Relaxed structures from a DFT study of AlMe2(OiPr) adsorbed on a free monolayer of MoS2, with one top S in 16 missing

They can include metastable forms and reference structures, such as a clean host or a free molecule. Learned potentials proposed many of the starting structures, and made any amorphous part.

A slab (AlC5H13Mo16OS31), relaxed in r2SCAN+rVV10 with the first atom held:
67
Lattice="12.6927 0 0 -6.3464 10.9922 0 0 0 27" pbc="T T F"
S 1.587 0.916 5.052
S 11.072 0.912 5.043
S 4.763 6.417 5.046
S 7.89 6.417 5.04
S -3.195 9.194 5.034
S 3.164 9.194 5.044
S 6.325 9.168 4.985
S 4.744 0.933 5.095
S 7.91 0.931 5.092
S -0.017 3.674 5.069
S 3.167 3.668 5.09
S 6.326 3.673 5.095
S 9.49 3.671 5.081
S -1.604 6.425 5.064
S 1.573 6.423 5.071
S -0.017 9.184 5.082
Mo -4.826 10.049 6.549
Mo -0.025 1.816 6.603
Mo 3.156 1.834 6.647
Mo 9.505 1.835 6.635
Mo -1.61 4.591 6.622
Mo 1.573 4.588 6.629
Mo 4.748 4.603 6.643
Mo 7.908 4.603 6.636
Mo -0.018 7.345 6.624
Mo -3.219 7.355 6.591
Mo 3.184 7.357 6.602
Mo 6.329 7.395 6.558
Mo -1.617 10.091 6.635
Mo 1.582 10.09 6.635
Mo 4.792 10.06 6.559
Mo 6.328 1.844 6.652
S 1.518 0.843 8.144
S -3.28 9.165 8.144
S 4.739 0.921 8.205
S 7.926 0.922 8.201
S 11.127 0.858 8.154
S -0.023 3.659 8.164
S 3.152 3.68 8.199
S 6.33 3.688 8.204
S 9.505 3.68 8.189
S -1.627 6.438 8.162
S 1.587 6.437 8.167
S 4.784 6.504 8.157
S 7.878 6.502 8.153
S -0.016 9.168 8.187
S 3.243 9.17 8.155
H 6.918 8.956 9.992
H -1.731 9.982 10.296
H 5.542 9.968 10.437
C 6.575 9.718 10.698
Al 1.376 0.315 10.781
O 3.07 0.163 10.918
H -0.326 2.259 10.918
H 1.325 2.883 11.022
H -3.486 8.473 11.17
C -2.249 10.25 11.232
C 0.673 2.056 11.314
H 5.465 0.865 11.659
H 6.545 9.238 11.683
C -2.787 8.968 11.847
H -1.974 8.273 12.068
C -1.241 10.943 12.134
H -0.386 10.293 12.336
H 0.592 2.088 12.407
H -3.311 9.189 12.782
H 4.638 0.219 13.084

A slab (AlC5H13Mo16OS31), relaxed in r2SCAN+rVV10 with the first atom held:
67
Lattice="12.6927 0 0 -6.3464 10.9922 0 0 0 27" pbc="T T F"
S 1.587 0.916 5.052
S 11.074 0.918 5.037
S 4.765 6.422 5.042
S 7.893 6.425 5.039
S -3.196 9.199 5.039
S 3.162 9.198 5.038
S 6.33 9.173 4.985
S 4.745 0.938 5.091
S 7.912 0.935 5.087
S -0.016 3.678 5.063
S 3.168 3.672 5.084
S 6.327 3.678 5.09
S 9.492 3.677 5.076
S -1.604 6.431 5.064
S 1.573 6.43 5.066
S -0.016 9.189 5.079
Mo -0.023 1.822 6.599
Mo 3.157 1.841 6.643
Mo 6.332 1.85 6.648
Mo 9.507 1.84 6.63
Mo -1.607 4.595 6.619
Mo 1.574 4.593 6.622
Mo 4.749 4.607 6.637
Mo 7.909 4.609 6.63
Mo -3.216 7.36 6.595
Mo -0.016 7.35 6.622
Mo 3.184 7.361 6.597
Mo 6.33 7.4 6.557
Mo -4.826 10.054 6.556
Mo -1.614 10.095 6.633
Mo 1.583 10.095 6.632
Mo 4.79 10.064 6.551
S 1.517 0.854 8.145
S 11.129 0.857 8.144
S 3.243 9.175 8.15
S 4.742 0.927 8.197
S 7.93 0.928 8.197
S -0.017 3.665 8.16
S 3.152 3.687 8.194
S 6.332 3.694 8.199
S 9.505 3.686 8.182
S -1.622 6.439 8.162
S 1.589 6.44 8.163
S 4.784 6.508 8.153
S 7.877 6.506 8.151
S -3.272 9.171 8.151
S -0.016 9.173 8.186
H 5.669 9.767 10.12
H 11.123 2.612 10.219
H 7.247 9.01 10.34
C 6.58 9.789 10.723
Al 1.117 0.547 10.797
H -2.723 10.898 10.922
H 3.434 1.662 10.989
O 0.226 1.991 10.974
C -1.074 2.476 11.195
C 2.994 0.713 11.304
H -0.374 4.512 11.251
H 10.702 0.537 11.484
H 6.295 9.486 11.737
C -0.985 3.84 11.857
C 10.782 1.495 12.002
H -1.977 4.282 11.978
H 9.774 1.884 12.161
H 3.068 0.681 12.398
H -0.518 3.751 12.841
H 11.243 1.323 12.979

A slab (AlC5H13Mo16OS31), relaxed in r2SCAN+rVV10 with the first atom held:
67
Lattice="12.6927 0 0 -6.3464 10.9922 0 0 0 27" pbc="T T F"
S 1.587 0.916 5.052
S 11.079 0.916 5.038
S 4.767 6.425 5.033
S 7.893 6.425 5.029
S -3.2 9.204 5.035
S 3.168 9.203 5.036
S 6.331 9.179 4.987
S 4.747 0.937 5.083
S 7.917 0.935 5.08
S -0.015 3.676 5.058
S 3.168 3.675 5.073
S 6.33 3.678 5.079
S 9.495 3.675 5.067
S -1.603 6.434 5.053
S 1.574 6.433 5.058
S -0.016 9.191 5.072
Mo 6.333 7.398 6.549
Mo -0.021 1.823 6.601
Mo 3.161 1.844 6.633
Mo 9.512 1.839 6.624
Mo 6.334 1.85 6.639
Mo -1.608 4.598 6.609
Mo 1.576 4.596 6.614
Mo 4.751 4.607 6.625
Mo 7.912 4.607 6.621
Mo -3.217 7.361 6.585
Mo -0.016 7.353 6.614
Mo 3.186 7.362 6.59
Mo -4.826 10.057 6.559
Mo -1.615 10.096 6.627
Mo 1.583 10.096 6.626
Mo 4.794 10.069 6.557
S 1.531 0.866 8.15
S 4.785 6.503 8.143
S 7.88 6.501 8.14
S -3.274 9.167 8.143
S 3.242 9.175 8.143
S 4.744 0.929 8.19
S 7.93 0.929 8.19
S 11.13 0.864 8.153
S -0.021 3.672 8.15
S 3.156 3.69 8.184
S 6.334 3.695 8.188
S 9.509 3.686 8.176
S -1.623 6.441 8.152
S 1.59 6.442 8.155
S -0.016 9.174 8.18
H 6.136 8.618 9.68
C 6.241 8.981 10.717
H -2.743 10.365 10.744
O 6.449 10.368 10.665
H -4.356 8.428 10.817
Al 1.282 0.591 10.859
H -0.464 2.502 10.901
H 1.17 3.178 10.956
H 4.124 9.277 11.004
H 3.783 1.069 11.195
C 3.144 0.188 11.306
C 0.545 2.345 11.287
H 7.226 7.171 11.38
H 4.682 7.644 11.413
C 7.407 8.248 11.362
C 4.938 8.705 11.451
H 0.481 2.419 12.38
H 7.541 8.591 12.392
H -3.157 10.893 12.364
H 5.03 9.005 12.498

A slab (AlC5H13Mo16OS31), relaxed in r2SCAN+rVV10 with the first atom held:
67
Lattice="12.6927 0 0 -6.3464 10.9922 0 0 0 27" pbc="T T F"
S 1.587 0.916 5.052
S 11.079 0.917 5.037
S 4.768 6.425 5.035
S 7.895 6.427 5.035
S -3.2 9.203 5.037
S 3.166 9.2 5.033
S 6.334 9.177 4.988
S 4.747 0.938 5.082
S 7.917 0.937 5.079
S -0.015 3.678 5.063
S 3.168 3.676 5.076
S 6.332 3.681 5.081
S 9.496 3.677 5.073
S -1.605 6.433 5.06
S 1.573 6.43 5.06
S -0.018 9.189 5.071
Mo -0.018 1.823 6.601
Mo 3.161 1.844 6.634
Mo 9.511 1.839 6.626
Mo 6.335 1.852 6.637
Mo -1.606 4.597 6.617
Mo 1.576 4.596 6.618
Mo 4.752 4.608 6.628
Mo 7.912 4.609 6.627
Mo -3.215 7.365 6.591
Mo -0.016 7.352 6.616
Mo 3.185 7.362 6.59
Mo 6.332 7.399 6.554
Mo -4.823 10.058 6.562
Mo -1.615 10.096 6.626
Mo 1.581 10.096 6.623
Mo 4.792 10.065 6.553
S 11.133 0.858 8.145
S 4.783 6.503 8.145
S 7.88 6.506 8.145
S 3.235 9.175 8.141
S 1.531 0.866 8.151
S 4.747 0.929 8.185
S 7.929 0.928 8.188
S -0.017 3.668 8.159
S 3.157 3.688 8.186
S 6.334 3.694 8.191
S 9.508 3.684 8.181
S -1.621 6.443 8.157
S 1.591 6.443 8.157
S -3.272 9.173 8.153
S -0.016 9.175 8.179
H 5.634 8.852 9.691
O -5.595 9.885 10.65
C 5.943 9.089 10.723
H -0.782 2.025 10.76
H -2.535 10.742 10.846
Al 1.327 0.481 10.867
H 7.13 7.3 10.935
H 4.528 10.726 10.887
H 3.706 1.511 10.991
H 0.657 2.935 11.221
C 3.232 0.569 11.279
C 0.149 1.973 11.328
H 5.435 7.101 11.42
C 6.286 7.785 11.426
C 4.793 9.806 11.413
H 3.907 9.168 11.454
H 3.337 0.485 12.368
H -0.135 1.882 12.384
H 5.075 10.066 12.437
H 6.564 7.986 12.464

The free adsorbate (AlC5H13O), relaxed in r2SCAN+rVV10:
20
AlC5H13O
Al -1.199 0.663 -0.339
C -2.313 -0.927 -0.528
H -3.372 -0.677 -0.632
H -2.217 -1.593 0.334
H -2.03 -1.519 -1.403
C -1.928 2.462 -0.278
H -2.486 2.696 -1.19
H -1.154 3.221 -0.159
H -2.639 2.577 0.546
C 1.088 -1.725 0.314
C 1.55 -0.359 -0.169
C 2.635 0.214 0.727
O 0.485 0.562 -0.233
H 1.924 -2.424 0.359
H 0.329 -2.142 -0.35
H 0.66 -1.641 1.317
H 1.96 -0.469 -1.184
H 2.939 1.198 0.37
H 2.258 0.321 1.747
H 3.51 -0.438 0.748
